Relaxed structures from a DFT study of SiCl3 adsorbed on Si/Ti-terminated C54-TiSi2(131) (axes a < b < c)

They can include metastable forms and reference structures, such as a clean host or a free molecule. Learned potentials proposed many of the starting structures, and made any amorphous part.

A slab (Cl3Si49Ti24), relaxed in rev-vdW-DF2 with the first 36 atoms held:
76
Lattice="11.2998 0 0 -0.3276 9.7828 0 0 0 25" pbc="T T F"
Ti 2.534 0.134 6.02
Si -0.004 1.211 6
Si 8.731 2.317 6.04
Ti 6.192 3.394 6.02
Si 3.653 4.472 6
Si 1.088 5.578 6.04
Ti 9.849 6.655 6.02
Si 7.311 7.733 6
Si 4.746 8.839 6.04
Si 6.667 0.95 6.575
Si 4.103 2.057 6.615
Ti 1.564 3.134 6.596
Si 10.325 4.211 6.575
Si 7.76 5.317 6.615
Ti 5.221 6.395 6.596
Si 2.682 7.472 6.575
Si 0.117 8.578 6.615
Ti 8.879 9.656 6.596
Si 4.083 0.167 8.302
Si 1.518 1.274 8.342
Ti 10.279 2.351 8.322
Si 7.74 3.428 8.302
Si 5.175 4.535 8.342
Ti 2.636 5.612 8.322
Si 0.098 6.689 8.302
Si 8.832 7.796 8.342
Ti 6.294 8.873 8.322
Si 8.189 1.013 8.918
Ti 5.651 2.09 8.898
Si 3.112 3.168 8.878
Si 0.547 4.274 8.918
Ti 9.308 5.351 8.898
Si 6.769 6.428 8.878
Si 4.204 7.535 8.918
Ti 1.666 8.612 8.898
Si 10.427 9.69 8.878
Ti 6.698 4.595 10.643
Si 4.176 5.652 10.622
Si 7.824 8.917 10.617
Si 5.587 0.264 10.692
Ti 3.052 1.335 10.688
Si 0.525 2.383 10.652
Si 9.276 3.502 10.67
Si 1.615 6.77 10.68
Ti 10.362 7.842 10.682
Ti 9.737 1.016 11.215
Si 7.212 2.152 11.191
Ti 2.111 4.296 11.184
Si 10.885 5.393 11.208
Si 8.259 6.537 11.249
Ti 5.739 7.567 11.179
Si 3.242 8.667 11.182
Si 4.62 3.267 11.303
Si 0.634 9.765 11.277
Si 8.275 4.58 12.739
Ti 7.124 0.261 12.882
Si 4.683 1.31 12.936
Ti 3.14 6.791 12.886
Si 0.687 7.76 12.91
Si 1.986 2.502 13.005
Ti 10.718 3.556 12.985
Si 5.632 5.737 12.957
Si 9.262 8.953 12.984
Si 0.033 0.982 13.42
Si 8.71 2.077 13.43
Ti 2.217 9.781 13.443
Si 3.633 4.308 13.511
Si 1.172 5.289 13.516
Ti 9.848 6.478 13.544
Si 7.194 7.572 13.47
Si 4.752 8.622 13.518
Ti 6.26 3.294 13.571
Si 9.654 4.01 15.264
Cl 7.391 3.853 15.777
Cl 9.634 6.285 15.934
Cl 10.393 3.277 17.07

A slab (Cl3Si49Ti24), relaxed in rev-vdW-DF2 with the first 36 atoms held:
76
Lattice="11.2998 0 0 -0.3276 9.7828 0 0 0 25" pbc="T T F"
Ti 2.534 0.134 6.02
Si -0.004 1.211 6
Si 8.731 2.317 6.04
Ti 6.192 3.394 6.02
Si 3.653 4.472 6
Si 1.088 5.578 6.04
Ti 9.849 6.655 6.02
Si 7.311 7.733 6
Si 4.746 8.839 6.04
Si 6.667 0.95 6.575
Si 4.103 2.057 6.615
Ti 1.564 3.134 6.596
Si 10.325 4.211 6.575
Si 7.76 5.317 6.615
Ti 5.221 6.395 6.596
Si 2.682 7.472 6.575
Si 0.117 8.578 6.615
Ti 8.879 9.656 6.596
Si 4.083 0.167 8.302
Si 1.518 1.274 8.342
Ti 10.279 2.351 8.322
Si 7.74 3.428 8.302
Si 5.175 4.535 8.342
Ti 2.636 5.612 8.322
Si 0.098 6.689 8.302
Si 8.832 7.796 8.342
Ti 6.294 8.873 8.322
Si 8.189 1.013 8.918
Ti 5.651 2.09 8.898
Si 3.112 3.168 8.878
Si 0.547 4.274 8.918
Ti 9.308 5.351 8.898
Si 6.769 6.428 8.878
Si 4.204 7.535 8.918
Ti 1.666 8.612 8.898
Si 10.427 9.69 8.878
Si 5.628 0.231 10.632
Si 0.489 2.402 10.597
Si 4.177 5.65 10.624
Si 7.845 8.895 10.6
Si 9.243 3.523 10.684
Ti 6.713 4.591 10.662
Si 1.622 6.785 10.687
Ti 10.364 7.85 10.656
Ti 3.045 1.351 10.765
Ti 9.726 1.033 11.168
Si 7.226 2.134 11.182
Ti 2.091 4.297 11.233
Si 10.885 5.416 11.173
Ti 5.76 7.558 11.189
Si 3.254 8.676 11.21
Si 0.931 0.007 11.277
Si 4.633 3.261 11.344
Si 8.27 6.521 11.269
Si 0.651 7.812 12.834
Ti 7.18 0.228 12.851
Ti 10.751 3.555 12.88
Si 8.326 4.543 12.861
Ti 3.134 6.851 12.931
Si 4.804 1.147 12.965
Si 1.784 2.43 12.977
Si 5.658 5.755 13.007
Si 9.324 8.975 12.964
Si 11.104 1.079 13.525
Si 8.752 2.061 13.486
Si 3.602 4.452 13.455
Si 1.05 5.394 13.516
Ti 9.856 6.514 13.461
Si 7.299 7.539 13.498
Ti 2.539 0.019 13.572
Ti 6.219 3.243 13.633
Si 4.902 8.519 13.59
Si 3.584 2.417 14.629
Cl 2.006 9.155 15.722
Cl 6.546 3.53 15.832
Cl 3.339 2.565 16.668
